Relaxed point defects in Cs2GaAlSe3S (C2/c)

Each is one defect in a periodic cell, named by the atoms that it adds and removes. Nearby atoms may have rearranged, and its site needn't be the most stable one. Unless it was free, the lattice is the bulk crystal's, which may come from another functional.

Ga in place of one S atom (Al8Cs16Ga9S7Se24, charge +2, atomic moments summing to 0.5 μB), relaxed in r2SCAN:
64
Lattice="0 -10.9697 0 -10.9712 0 0.001 2.7374 0 -16.579" pbc="T T T"
Se -3.442 -8.938 -15.219
Se 2.058 -3.442 -15.221
S -0.692 -6.172 -15.062
S -6.166 -0.694 -15.071
Cs 2.003 -8.91 -14.926
Cs -6.176 -6.179 -14.889
Cs -3.473 -3.437 -14.925
Cs -0.675 -0.69 -14.891
Al -4.825 -10.323 -13.773
Al 0.667 -4.828 -13.779
Ga -2.055 -7.549 -13.737
Ga -7.525 -2.058 -13.735
Se -6.276 -8.95 -12.475
Se 2.048 -6.24 -12.452
Se -3.467 -6.092 -12.464
Se -0.77 -3.435 -12.492
Se -3.437 -0.766 -12.454
Se 2.051 -0.586 -12.453
Se -0.616 -8.95 -12.428
Se -6.091 -3.465 -12.427
Ga -4.846 -7.555 -11.171
Ga 0.656 -2.043 -11.174
Al -2.059 -10.325 -11.137
Al -7.54 -4.834 -11.134
Cs -0.731 -6.154 -10.092
Cs -3.377 -3.45 -10.062
Cs -6.167 -0.72 -10.055
Cs -8.913 -8.892 -10.032
S -6.212 -6.192 -9.824
S -0.699 -0.677 -9.825
Se -3.46 -8.948 -9.681
Se -8.913 -3.425 -9.682
Se 0.534 -7.383 -7.002
Se -4.629 -2.223 -7.005
Cs -4.691 -7.362 -6.79
S -2.052 -4.82 -6.763
Cs 0.456 -2.217 -6.786
Cs -2.038 -10.281 -6.733
Cs -7.545 -4.813 -6.734
Ga -7.554 -10.33 -5.871
Ga -9.27 -8.541 -5.352
Al -0.765 -6.088 -5.413
Ga -3.329 -3.528 -5.376
Al -5.742 -1.105 -5.33
Se -7.608 -2.052 -4.279
Se 0.658 -10.357 -4.232
Se -4.783 -10.235 -4.244
Se -7.485 -7.49 -4.194
Se -2.172 -7.526 -4.154
Se -4.816 -4.915 -4.118
Se 0.675 -4.709 -4.13
Se -1.968 -2.039 -4.096
Ga -0.744 -8.901 -2.827
Al -8.926 -6.117 -2.806
Ga -6.191 -3.468 -2.809
Al -3.398 -0.666 -2.797
Cs -7.586 -10.28 -1.592
Cs -4.777 -7.549 -1.562
Cs -2.084 -4.811 -1.584
Cs -10.247 -2.043 -1.575
S -2.079 -10.284 -1.534
S -7.576 -4.793 -1.529
Se -10.253 -7.574 -1.403
Se -4.874 -1.982 -1.404

Ga in place of one S atom (Al8Cs16Ga9S7Se24, charge -2, atomic moments summing to 0.3 μB), relaxed in r2SCAN:
64
Lattice="0 -10.9697 0 -10.9712 0 0.001 2.7374 0 -16.579" pbc="T T T"
Se -3.46 -8.92 -15.228
Se 2.028 -3.428 -15.221
S -0.707 -6.169 -15.073
S -6.186 -0.688 -15.07
Cs 2.013 -8.933 -14.975
Cs -3.481 -3.442 -14.973
Cs -6.161 -6.18 -14.942
Cs -0.674 -0.686 -14.939
Al -4.833 -10.319 -13.786
Al 0.645 -4.83 -13.784
Ga -2.069 -7.537 -13.741
Ga -7.541 -2.059 -13.733
Se -0.63 -8.951 -12.457
Se -6.27 -8.934 -12.492
Se 2.044 -6.253 -12.501
Se -6.097 -3.487 -12.46
Se -0.79 -3.448 -12.488
Se -3.422 -0.773 -12.51
Se 2.023 -0.606 -12.451
Se -3.465 -6.086 -12.444
Al -2.068 -10.335 -11.152
Al -7.55 -4.853 -11.153
Ga -4.845 -7.562 -11.143
Ga 0.646 -2.068 -11.143
Cs -8.984 -8.828 -9.972
Cs -6.121 -0.78 -10.04
Cs -0.729 -6.167 -9.92
Cs -3.399 -3.445 -9.863
S -6.199 -6.167 -9.843
S -0.753 -0.712 -9.849
Se -3.424 -8.943 -9.687
Se -8.931 -3.487 -9.699
Ga -7.682 -10.501 -7.242
Se 0.624 -7.403 -6.907
Se -4.691 -2.092 -6.888
S -2.043 -4.806 -6.709
Cs -4.932 -7.649 -6.571
Cs 0.604 -2.111 -6.592
Cs -1.957 -10.217 -6.549
Cs -7.528 -4.761 -6.539
Ga -8.75 -9.011 -5.618
Al -6.18 -0.621 -5.564
Al -0.69 -6.128 -5.429
Ga -3.394 -3.437 -5.393
Se -10.278 -10.332 -4.086
Se -4.761 -10.243 -4.098
Se -2.147 -7.487 -4.1
Se -4.774 -4.902 -4.069
Se 0.659 -4.706 -4.052
Se -7.578 -2.021 -4.128
Se -7.487 -7.475 -4.046
Se -1.963 -2.056 -4.025
Ga -0.703 -8.931 -2.819
Al -8.899 -6.129 -2.762
Ga -6.209 -3.434 -2.812
Al -3.405 -0.649 -2.761
Cs -7.549 -10.246 -1.779
Cs -4.78 -7.544 -1.677
Cs -2.077 -4.798 -1.662
Cs -10.222 -2.024 -1.675
S -2.09 -10.275 -1.433
S -7.584 -4.783 -1.426
Se -10.306 -7.509 -1.312
Se -4.794 -2.045 -1.316

Ga in place of one Se atom (Al8Cs16Ga9S8Se23, charge +1), relaxed in r2SCAN:
64
Lattice="0 -10.9697 0 -10.9712 0 0.001 2.7374 0 -16.579" pbc="T T T"
Se -3.448 -8.909 -15.209
Se 2.062 -3.446 -15.177
S -0.667 -6.17 -15.077
S -6.18 -0.667 -15.056
Cs 2.023 -8.917 -14.972
Cs -6.17 -6.161 -14.952
Cs -3.453 -3.404 -14.91
Cs -0.69 -0.707 -14.882
Al -4.83 -10.3 -13.758
Al 0.668 -4.844 -13.753
Ga -2.035 -7.523 -13.733
Ga -7.517 -2.043 -13.708
Se -6.269 -8.907 -12.478
Se -8.904 -6.265 -12.458
Se -3.444 -6.066 -12.458
Se -0.777 -3.451 -12.475
Se -0.604 -8.934 -12.434
Se -6.074 -3.456 -12.425
Se -3.442 -0.746 -12.45
Se 2.041 -0.578 -12.45
Ga -4.834 -7.521 -11.159
Ga 0.644 -2.039 -11.174
Al -2.056 -10.304 -11.14
Al -7.522 -4.844 -11.148
Cs -0.708 -6.192 -9.974
Cs -6.189 -0.673 -9.98
Cs -8.882 -8.892 -9.918
Cs -3.402 -3.427 -9.932
S -6.186 -6.159 -9.816
S -0.717 -0.669 -9.838
Se -3.433 -8.91 -9.689
Se -8.906 -3.441 -9.724
Cs 0.524 -2.093 -6.904
Se -4.794 -2.013 -6.931
Se 0.687 -7.508 -6.84
S -7.458 -10.135 -6.721
Cs -4.847 -7.519 -6.669
S -2.11 -4.934 -6.717
Cs -7.493 -4.736 -6.702
Cs -2.092 -10.228 -6.631
Ga -3.461 -3.482 -5.461
Al -6.146 -0.586 -5.473
Ga -9.009 -9.006 -5.402
Al -0.62 -6.072 -5.391
Se 0.624 -10.686 -4.342
Se -10.227 -4.416 -4.336
Se -2.034 -2.07 -4.178
Se -7.601 -1.982 -4.23
Se -4.773 -10.137 -4.124
Se -4.852 -4.947 -4.144
Se -1.631 -7.394 -3.67
Se -8.028 -7.711 -3.57
Ga -6.159 -3.348 -2.921
Al -3.458 -0.708 -2.865
Al -8.946 -5.625 -2.812
Ga -0.529 -9.452 -2.67
Ga -10.376 -7.457 -1.946
Cs -4.764 -7.533 -1.62
Cs -2.216 -4.588 -1.579
Cs -10.283 -2.044 -1.573
Cs -7.459 -10.539 -1.543
S -2.115 -10.519 -1.453
S -7.528 -4.562 -1.487
Se -4.804 -2.049 -1.391

Ga in place of one Se atom (Al8Cs16Ga9S8Se23, charge +3), relaxed in r2SCAN:
64
Lattice="0 -10.9697 0 -10.9712 0 0.001 2.7374 0 -16.579" pbc="T T T"
Se -3.475 -8.945 -15.175
Se 2.046 -3.495 -15.177
S -0.691 -6.211 -15.03
S -6.197 -0.697 -15.028
Cs 2.015 -8.913 -14.867
Cs -6.165 -6.186 -14.84
Cs -3.466 -3.416 -14.801
Cs -0.668 -0.669 -14.733
Al -4.846 -10.336 -13.72
Ga -2.07 -7.562 -13.693
Al 0.645 -4.862 -13.728
Ga -7.546 -2.082 -13.698
Se -6.293 -8.947 -12.454
Se -0.799 -3.473 -12.451
Se -0.626 -8.95 -12.387
Se 2.038 -6.283 -12.439
Se -3.465 -6.09 -12.434
Se -6.101 -3.487 -12.417
Se -3.455 -0.769 -12.406
Se 2.038 -0.601 -12.431
Ga -4.84 -7.569 -11.159
Ga 0.621 -2.052 -11.166
Al -2.072 -10.327 -11.094
Al -7.553 -4.862 -11.145
Cs -8.915 -8.949 -9.977
Cs -0.739 -6.193 -10.021
Cs -3.4 -3.441 -9.984
Cs -6.211 -0.695 -10.029
S -6.204 -6.201 -9.836
S -0.723 -0.703 -9.801
Se -3.455 -8.932 -9.654
Se -8.956 -3.455 -9.718
Cs -7.415 -4.763 -7.083
Se 0.775 -7.422 -6.881
Se -4.874 -2.09 -6.898
Cs 0.596 -2.136 -6.769
Cs -2.102 -10.364 -6.743
S -7.536 -10.292 -6.699
Cs -4.906 -7.623 -6.732
S -2.062 -4.797 -6.689
Ga -8.933 -8.942 -5.494
Al -0.712 -6.147 -5.487
Ga -3.514 -3.461 -5.435
Al -6.231 -0.733 -5.435
Se -2.191 -7.459 -4.161
Se -10.247 -10.427 -4.147
Se -4.891 -10.261 -4.102
Se -5.054 -4.905 -4.061
Se -7.648 -2.236 -4.092
Se -2.036 -2.151 -4.085
Se -10.261 -4.972 -3.788
Se -7.698 -7.564 -3.737
Al -7.81 -5.125 -3.506
Ga -0.881 -9.081 -3.043
Al -3.392 -0.637 -2.849
Ga -9.999 -7.262 -2.643
Ga -5.996 -3.198 -2.581
S -2.048 -10.274 -1.55
Cs -2.284 -4.732 -1.452
Cs -7.492 -10.497 -1.448
Cs -4.728 -7.646 -1.443
S -7.397 -4.61 -1.399
Cs -10.365 -2.018 -1.447
Se -4.646 -1.885 -1.209

Ga in place of one Se atom (Al8Cs16Ga9S8Se23, charge -1), relaxed in r2SCAN:
64
Lattice="0 -10.9697 0 -10.9712 0 0.001 2.7374 0 -16.579" pbc="T T T"
Se -3.304 -9.06 -15.25
Se 2.003 -3.417 -15.188
S -5.89 -1.042 -15.163
Cs 1.642 -8.659 -15.108
Cs -6.28 -6.054 -14.994
S -0.773 -6.075 -14.941
Cs -0.639 -0.708 -14.883
Cs -3.363 -3.555 -14.822
Ga -7.415 -2.083 -13.786
Al -4.763 -10.472 -13.744
Ga -2.14 -7.589 -13.68
Al 0.649 -4.77 -13.669
Ga -6.574 -8.939 -12.92
Se -3.725 -6.308 -12.457
Se -8.715 -0.453 -12.545
Se -0.609 -8.917 -12.378
Se 2.02 -6.18 -12.359
Se -6.073 -3.488 -12.39
Se -0.692 -3.32 -12.361
Se -3.271 -0.865 -12.372
Ga -5.164 -7.914 -11.1
Ga 0.825 -1.899 -11.136
Al -1.998 -10.331 -11.047
Al -7.513 -4.815 -11.032
Cs -0.796 -6.209 -10.02
Cs -6.039 -0.61 -10.006
Cs -8.85 -8.823 -9.905
Cs -3.507 -3.586 -9.947
S -0.505 -0.571 -9.771
S -6.245 -6.104 -9.673
Se -3.342 -8.993 -9.561
Se -8.823 -3.302 -9.645
Se 0.67 -7.516 -6.901
Se -4.794 -2.03 -6.912
S -7.521 -10.279 -6.77
S -2.038 -4.789 -6.767
Cs -4.833 -7.536 -6.71
Cs 0.654 -2.051 -6.683
Cs -2.018 -10.297 -6.593
Cs -7.544 -4.775 -6.629
Al -0.709 -6.127 -5.456
Al -6.183 -0.644 -5.462
Ga -8.884 -8.913 -5.44
Ga -3.403 -3.424 -5.439
Se -2.167 -7.5 -4.167
Se -7.636 -2.015 -4.167
Se -10.257 -10.382 -4.134
Se -4.81 -10.202 -4.134
Se -7.452 -7.523 -4.122
Se -4.789 -4.89 -4.146
Se 0.672 -4.709 -4.14
Se -1.972 -2.048 -4.102
Ga -0.718 -8.919 -2.891
Ga -6.195 -3.423 -2.869
Al -8.898 -6.132 -2.848
Al -3.431 -0.664 -2.829
Cs -7.567 -10.303 -1.607
S -2.071 -10.291 -1.559
Cs -4.793 -7.51 -1.603
Cs -2.103 -4.779 -1.633
Cs -10.236 -2.064 -1.596
S -7.551 -4.803 -1.548
Se -10.29 -7.529 -1.417
Se -4.802 -2.056 -1.374

Ga in place of one Se atom (Al8Cs16Ga9S8Se23, charge -3), relaxed in r2SCAN:
64
Lattice="0 -10.9697 0 -10.9712 0 0.001 2.7374 0 -16.579" pbc="T T T"
Se -3.483 -8.882 -15.235
Se 2.067 -3.455 -15.218
S -0.648 -6.124 -15.067
S -6.163 -0.629 -15.074
Cs -3.481 -3.448 -14.972
Cs -0.676 -0.687 -14.96
Cs 1.962 -8.996 -14.88
Cs -6.103 -6.107 -14.828
Al -4.838 -10.257 -13.832
Ga -2.017 -7.538 -13.752
Al 0.701 -4.822 -13.817
Ga -7.507 -2.051 -13.743
Se -0.762 -3.451 -12.495
Se -3.457 -0.725 -12.487
Se -6.259 -8.921 -12.444
Se 2.042 -6.227 -12.417
Se 2.029 -0.622 -12.358
Se -0.61 -8.958 -12.318
Se -3.415 -6.09 -12.338
Se -6.087 -3.435 -12.292
Al -2.085 -10.332 -11.098
Ga -4.835 -7.544 -11.099
Al -7.555 -4.83 -11.071
Ga 0.631 -2.081 -11.111
Cs -0.703 -6.18 -9.965
Cs -6.197 -0.678 -9.976
Cs -8.866 -8.892 -9.918
Cs -3.372 -3.396 -9.948
S -6.256 -6.207 -9.762
S -0.801 -0.751 -9.785
Se -3.472 -8.982 -9.618
Se -8.959 -3.474 -9.61
Se 0.693 -7.513 -6.971
Se -4.809 -2.045 -6.974
S -7.501 -10.27 -6.834
S -2.031 -4.772 -6.838
Cs -2.034 -10.232 -6.567
Cs -4.831 -7.537 -6.64
Cs -7.57 -4.807 -6.586
Cs 0.63 -2.054 -6.645
Al -0.706 -6.136 -5.484
Ga -3.4 -3.44 -5.493
Al -6.19 -0.644 -5.523
Ga -8.894 -8.92 -5.441
Se -2.153 -7.535 -4.273
Se 0.653 -10.379 -4.241
Se -4.817 -10.228 -4.183
Se -7.451 -7.487 -4.19
Se -4.789 -4.883 -4.196
Se -10.263 -4.711 -4.226
Se -7.628 -2.006 -4.225
Se -1.997 -2.046 -4.16
Ga -6.192 -3.414 -2.904
Al -3.444 -0.679 -2.83
Al -8.974 -6.203 -2.702
Ga -0.549 -8.746 -2.645
Cs -7.684 -10.158 -1.748
Cs -4.662 -7.605 -1.675
Cs -2.06 -4.806 -1.728
Cs -10.257 -2.051 -1.688
S -7.478 -4.749 -1.589
S -2.135 -10.4 -1.546
Se -4.847 -2.037 -1.4
Ga -10.361 -7.377 -0.967

Ga in place of one Se atom (Al8Cs16Ga9S8Se23, charge +2, atomic moments summing to 0.5 μB), relaxed in r2SCAN:
64
Lattice="0 -10.9697 0 -10.9712 0 0.001 2.7374 0 -16.579" pbc="T T T"
Se -3.465 -8.919 -15.184
Se 2.055 -3.47 -15.19
S -0.674 -6.186 -15.026
S -6.19 -0.678 -15.02
Cs 2.026 -8.898 -14.909
Cs -6.154 -6.164 -14.893
Cs -3.434 -3.388 -14.831
Cs -0.67 -0.676 -14.845
Al -4.835 -10.31 -13.724
Ga -2.05 -7.546 -13.7
Al 0.67 -4.841 -13.727
Ga -7.535 -2.071 -13.696
Se -6.28 -8.915 -12.457
Se -0.78 -3.449 -12.457
Se -0.602 -8.945 -12.41
Se -8.915 -6.271 -12.435
Se -3.448 -6.069 -12.441
Se -6.078 -3.461 -12.409
Se -3.444 -0.757 -12.422
Se 2.039 -0.583 -12.448
Ga -4.834 -7.531 -11.151
Ga 0.648 -2.041 -11.16
Al -2.059 -10.311 -11.116
Al -7.543 -4.834 -11.138
Cs -0.705 -6.19 -9.985
Cs -3.398 -3.423 -9.951
Cs -6.193 -0.689 -9.995
Cs -8.908 -8.916 -9.942
S -6.2 -6.162 -9.826
S -0.713 -0.684 -9.82
Se -3.435 -8.909 -9.673
Se -8.925 -3.439 -9.696
Se -4.792 -2.037 -6.91
Se 0.863 -7.351 -6.843
Cs -7.382 -4.676 -6.825
Cs 0.587 -2.165 -6.762
Cs -2.119 -10.367 -6.746
S -7.488 -10.216 -6.748
Cs -4.946 -7.597 -6.733
S -1.966 -4.776 -6.732
Ga -8.958 -8.982 -5.482
Al -0.741 -6.204 -5.471
Al -6.195 -0.66 -5.467
Ga -3.409 -3.454 -5.443
Se 0.64 -10.507 -4.286
Se -2.271 -7.575 -4.305
Se -4.829 -4.919 -4.153
Se -7.646 -2.069 -4.186
Se -4.839 -10.21 -4.132
Se -1.968 -2.085 -4.113
Se 0.469 -5.015 -3.655
Se -7.777 -7.767 -3.603
Ga -0.866 -9.081 -3.103
Al -8.383 -5.629 -2.901
Ga -6.023 -3.267 -2.898
Al -3.386 -0.635 -2.871
Ga -10.156 -7.415 -2.182
S -2.052 -10.279 -1.575
Cs -7.428 -10.598 -1.471
Cs -4.703 -7.641 -1.537
Cs -2.36 -4.686 -1.48
Cs -10.365 -1.977 -1.53
S -7.31 -4.524 -1.399
Se -4.703 -1.964 -1.362

Ga in place of one Se atom (Al8Cs16Ga9S8Se23, charge -2, atomic moments summing to 0.3 μB), loosely relaxed in r2SCAN:
64
Lattice="0 -10.9697 0 -10.9712 0 0.001 2.7374 0 -16.579" pbc="T T T"
Se -3.42 -8.918 -15.184
Se 2.061 -3.422 -15.183
Cs 1.933 -9.011 -14.955
S -0.711 -6.162 -15.015
Cs -3.485 -3.443 -15.022
S -6.166 -0.701 -15.018
Cs -0.685 -0.694 -14.994
Cs -6.103 -6.105 -14.883
Al -4.826 -10.302 -13.759
Al 0.679 -4.838 -13.763
Ga -2.045 -7.538 -13.688
Ga -7.539 -2.047 -13.69
Se -6.274 -8.933 -12.45
Se -0.786 -3.459 -12.472
Se -0.612 -8.947 -12.372
Se 2.05 -6.25 -12.422
Se -3.429 -6.075 -12.375
Se -6.094 -3.432 -12.357
Se -3.444 -0.768 -12.447
Se 2.03 -0.589 -12.392
Al -2.069 -10.334 -11.112
Ga -4.843 -7.548 -11.126
Al -7.546 -4.836 -11.099
Ga 0.639 -2.073 -11.14
Cs -8.883 -8.917 -9.885
Cs -0.712 -6.169 -9.932
Cs -3.376 -3.413 -9.907
Cs -6.205 -0.677 -9.942
S -6.202 -6.173 -9.796
S -0.736 -0.712 -9.811
Se -3.456 -8.959 -9.658
Se -8.942 -3.459 -9.654
Se 0.699 -7.509 -6.962
Se -4.807 -2.04 -6.967
S -7.504 -10.269 -6.829
S -2.034 -4.774 -6.838
Cs -4.836 -7.523 -6.628
Cs -7.547 -4.815 -6.571
Cs 0.632 -2.04 -6.631
Cs -2.016 -10.249 -6.55
Al -0.705 -6.131 -5.479
Ga -3.4 -3.442 -5.488
Al -6.191 -0.641 -5.515
Ga -8.891 -8.918 -5.43
Se -2.154 -7.534 -4.273
Se 0.652 -10.381 -4.239
Se -4.816 -10.226 -4.18
Se -7.449 -7.472 -4.193
Se -4.793 -4.881 -4.193
Se -10.251 -4.702 -4.237
Se -7.629 -2.005 -4.217
Se -2.001 -2.042 -4.163
Ga -6.197 -3.417 -2.901
Al -3.436 -0.668 -2.829
Ga -0.547 -8.74 -2.66
Al -8.977 -6.195 -2.708
Cs -7.686 -10.14 -1.727
Cs -4.682 -7.595 -1.707
Cs -2.036 -4.817 -1.731
Cs -10.261 -2.053 -1.718
S -7.486 -4.743 -1.581
S -2.132 -10.388 -1.539
Se -4.847 -2.032 -1.408
Ga -10.381 -7.353 -1.006

Ga in place of one Cs atom (Al8Cs15Ga9S8Se24, charge +2), loosely relaxed in r2SCAN:
64
Lattice="0 -10.9697 0 -10.9712 0 0.001 2.7374 0 -16.579" pbc="T T T"
Se -3.394 -8.959 -15.276
Se 2.038 -3.426 -15.273
Cs -3.661 -3.64 -15.171
Cs 2.124 -8.828 -15.103
S -0.677 -6.172 -15.083
S -6.166 -0.679 -15.08
Cs -0.661 -0.688 -15.006
Al -4.765 -10.325 -13.873
Ga -2.021 -7.594 -13.852
Al 0.665 -4.787 -13.868
Ga -7.573 -2.046 -13.849
Ga -6.175 -6.186 -12.585
Se -6.177 -8.8 -12.501
Se -8.798 -6.184 -12.48
Se -3.561 -6.149 -12.482
Se -6.148 -3.564 -12.454
Se -0.758 -3.516 -12.459
Se -0.622 -8.861 -12.394
Se -3.513 -0.738 -12.414
Se -8.85 -0.608 -12.437
Al -1.999 -10.365 -11.166
Ga 0.638 -2.028 -11.206
Ga -4.556 -7.79 -11.005
Al -7.723 -4.634 -10.972
S -6.198 -6.184 -10.077
S -0.684 -0.696 -9.86
Cs -8.974 -9.001 -9.828
Cs -0.716 -6.154 -9.822
Cs -3.313 -3.34 -9.843
Cs -6.206 -0.674 -9.821
Se -9.008 -3.343 -9.556
Se -3.304 -9.045 -9.531
Se 0.701 -7.505 -6.934
Se -4.764 -1.998 -6.924
S -7.49 -10.243 -6.795
S -2.029 -4.768 -6.793
Cs -4.815 -7.525 -6.57
Cs -2.012 -10.278 -6.472
Cs -7.516 -4.754 -6.545
Cs 0.641 -2.018 -6.549
Al -0.689 -6.114 -5.48
Al -6.156 -0.611 -5.47
Ga -8.87 -8.892 -5.446
Ga -3.381 -3.398 -5.436
Se -7.444 -7.493 -4.152
Se -2.126 -7.492 -4.186
Se -4.764 -4.864 -4.172
Se -10.274 -4.695 -4.19
Se -7.615 -1.986 -4.21
Se -10.247 -10.346 -4.145
Se -4.78 -10.178 -4.142
Se -1.963 -2.022 -4.096
Ga -0.662 -8.863 -2.856
Al -8.892 -6.108 -2.863
Ga -6.183 -3.401 -2.91
Al -3.408 -0.629 -2.811
Cs -7.575 -10.234 -1.732
Cs -4.777 -7.483 -1.708
Cs -2.044 -4.806 -1.73
Cs -10.196 -2.064 -1.707
S -7.537 -4.765 -1.609
S -2.044 -10.248 -1.543
Se -10.247 -7.472 -1.398
Se -4.81 -2.03 -1.39

Ga in place of one Cs atom (Al8Cs15Ga9S8Se24, charge +1, atomic moments summing to 0.6 μB), relaxed in r2SCAN:
64
Lattice="0 -10.9697 0 -10.9712 0 0.001 2.7374 0 -16.579" pbc="T T T"
Se -3.395 -8.942 -15.221
Se 2.069 -3.443 -15.221
Cs 2.112 -8.84 -15.073
Cs -3.617 -3.604 -15.15
S -0.655 -6.171 -15.034
S -6.155 -0.68 -15.027
Cs -0.664 -0.696 -14.963
Al -4.775 -10.302 -13.798
Ga -2.027 -7.565 -13.77
Al 0.697 -4.806 -13.794
Ga -7.54 -2.064 -13.766
Ga -6.184 -6.183 -13.464
Se -6.211 -8.78 -12.512
Se -8.768 -6.222 -12.47
Se -3.566 -6.106 -12.5
Se -6.092 -3.585 -12.461
Se -0.6 -8.889 -12.383
Se -0.745 -3.496 -12.437
Se -3.478 -0.745 -12.402
Se -8.866 -0.602 -12.418
Ga 0.658 -2.037 -11.156
Al -2.028 -10.323 -11.127
Ga -4.77 -7.563 -10.979
Al -7.54 -4.796 -10.969
Cs -0.709 -6.163 -9.871
Cs -3.351 -3.385 -9.857
Cs -6.182 -0.665 -9.868
Cs -8.914 -8.951 -9.846
S -0.692 -0.679 -9.822
S -6.175 -6.167 -9.738
Se -3.389 -8.943 -9.609
Se -8.918 -3.41 -9.625
Se 0.685 -7.515 -6.926
Se -4.781 -2.008 -6.921
S -7.506 -10.258 -6.792
S -2.031 -4.772 -6.79
Cs -4.825 -7.529 -6.594
Cs -7.518 -4.766 -6.554
Cs 0.647 -2.035 -6.609
Cs -2.033 -10.267 -6.548
Al -0.698 -6.118 -5.479
Al -6.168 -0.618 -5.471
Ga -8.878 -8.902 -5.448
Ga -3.384 -3.402 -5.442
Se -10.269 -10.356 -4.158
Se -2.133 -7.501 -4.186
Se -4.769 -4.864 -4.165
Se 0.687 -4.699 -4.183
Se -7.624 -1.991 -4.2
Se -4.793 -10.182 -4.143
Se -7.451 -7.504 -4.146
Se -1.96 -2.021 -4.111
Ga -0.672 -8.872 -2.857
Al -8.902 -6.118 -2.859
Ga -6.194 -3.408 -2.901
Al -3.41 -0.633 -2.825
Cs -7.578 -10.235 -1.691
Cs -4.785 -7.497 -1.67
Cs -2.043 -4.799 -1.691
Cs -10.213 -2.069 -1.67
S -7.546 -4.777 -1.599
S -2.053 -10.258 -1.547
Se -10.259 -7.481 -1.39
Se -4.807 -2.028 -1.397

Ga in place of one Al atom (Al7Cs16Ga9S8Se24, charge -1, atomic moments summing to 0.5 μB), loosely relaxed in r2SCAN:
64
Lattice="0 -10.9697 0 -10.9712 0 0.001 2.7374 0 -16.579" pbc="T T T"
Se -3.429 -8.941 -15.21
Se 2.056 -3.455 -15.211
S -0.652 -6.164 -15.05
Cs -3.463 -3.422 -14.958
S -6.139 -0.676 -15.049
Cs 2.012 -8.92 -14.95
Cs -6.152 -6.174 -14.936
Cs -0.667 -0.691 -14.917
Al -4.801 -10.312 -13.772
Al 0.687 -4.83 -13.772
Ga -2.027 -7.547 -13.734
Ga -7.512 -2.064 -13.733
Se -6.254 -8.932 -12.475
Se -0.767 -3.451 -12.474
Se -0.592 -8.941 -12.378
Se -8.914 -6.252 -12.434
Se -3.436 -6.087 -12.423
Se -6.076 -3.459 -12.381
Se -3.432 -0.765 -12.435
Se -8.919 -0.608 -12.416
Al -2.052 -10.321 -11.112
Ga -4.833 -7.542 -11.139
Al -7.535 -4.837 -11.112
Ga 0.653 -2.063 -11.135
Cs -0.7 -6.184 -9.976
Cs -6.184 -0.701 -9.976
Cs -8.869 -8.903 -9.924
Cs -3.386 -3.42 -9.928
S -6.211 -6.184 -9.801
S -0.727 -0.7 -9.803
Se -3.435 -8.935 -9.66
Se -8.917 -3.454 -9.655
Se 0.684 -7.516 -6.916
Se -4.804 -2.038 -6.932
S -7.504 -10.286 -6.801
S -2.036 -4.784 -6.79
Cs -2.053 -10.266 -6.596
Cs -4.832 -7.532 -6.649
Cs -7.548 -4.788 -6.572
Cs 0.651 -2.046 -6.649
Ga -8.879 -8.921 -5.453
Al -0.708 -6.127 -5.474
Al -6.183 -0.652 -5.476
Ga -3.407 -3.424 -5.446
Se 0.683 -10.352 -4.158
Se -4.801 -10.2 -4.162
Se -2.151 -7.517 -4.201
Se -4.802 -4.87 -4.151
Se 0.664 -4.701 -4.16
Se -7.633 -2.028 -4.196
Se -7.465 -7.534 -4.113
Se -1.982 -2.031 -4.118
Ga -0.743 -8.924 -2.823
Ga -8.922 -6.133 -2.788
Ga -6.188 -3.398 -2.819
Al -3.434 -0.651 -2.814
Cs -7.567 -10.27 -1.676
Cs -2.077 -4.789 -1.674
Cs -4.767 -7.536 -1.638
Cs -10.243 -2.062 -1.637
S -2.117 -10.308 -1.51
S -7.541 -4.759 -1.503
Se -10.323 -7.542 -1.361
Se -4.786 -2 -1.358

Al in place of one S atom (Al9Cs16Ga8S7Se24, charge +1), loosely relaxed in r2SCAN:
64
Lattice="0 -10.9697 0 -10.9712 0 0.001 2.7374 0 -16.579" pbc="T T T"
Se -3.442 -8.942 -15.22
Se 2.064 -3.434 -15.207
S -0.691 -6.169 -15.06
S -6.166 -0.692 -15.068
Cs 2.006 -8.915 -14.943
Cs -6.173 -6.179 -14.915
Cs -3.477 -3.435 -14.942
Cs -0.675 -0.686 -14.916
Al -4.827 -10.321 -13.773
Al 0.667 -4.825 -13.774
Ga -2.057 -7.549 -13.742
Ga -7.522 -2.043 -13.724
Se -6.277 -8.957 -12.462
Se -3.47 -6.093 -12.468
Se -0.771 -3.425 -12.492
Se -0.62 -8.947 -12.424
Se 2.049 -6.237 -12.446
Se -6.09 -3.455 -12.417
Se -3.438 -0.758 -12.448
Se -8.908 -0.571 -12.432
Ga -4.849 -7.552 -11.162
Ga 0.658 -2.035 -11.166
Al -2.056 -10.324 -11.124
Al -7.535 -4.832 -11.124
Cs -0.741 -6.148 -10.093
Cs -8.921 -8.879 -9.975
Cs -3.38 -3.448 -10.037
Cs -6.158 -0.721 -10.004
S -6.209 -6.19 -9.815
S -0.694 -0.673 -9.814
Se -3.461 -8.944 -9.678
Se -8.909 -3.416 -9.68
Se 0.481 -7.329 -7.011
Se -4.602 -2.243 -6.992
Cs -2.041 -10.273 -6.666
Cs -4.68 -7.374 -6.707
Cs -7.55 -4.811 -6.667
S -2.059 -4.821 -6.72
Cs 0.457 -2.234 -6.703
Al -7.553 -10.316 -6.219
Ga -9.17 -8.643 -5.576
Al -5.837 -1.007 -5.46
Al -0.763 -6.096 -5.383
Ga -3.345 -3.513 -5.35
Se 0.649 -10.337 -4.259
Se -7.587 -2.08 -4.264
Se -4.752 -10.258 -4.228
Se -7.507 -7.489 -4.222
Se -2.174 -7.523 -4.113
Se -4.807 -4.921 -4.083
Se 0.667 -4.716 -4.089
Se -1.962 -2.055 -4.054
Ga -0.717 -8.932 -2.845
Al -8.912 -6.157 -2.814
Ga -6.21 -3.462 -2.81
Al -3.409 -0.667 -2.786
Cs -7.573 -10.272 -1.711
Cs -4.795 -7.566 -1.62
Cs -2.079 -4.822 -1.59
Cs -10.224 -2.029 -1.63
S -2.071 -10.293 -1.517
S -7.573 -4.822 -1.514
Se -10.253 -7.588 -1.381
Se -4.871 -1.997 -1.373
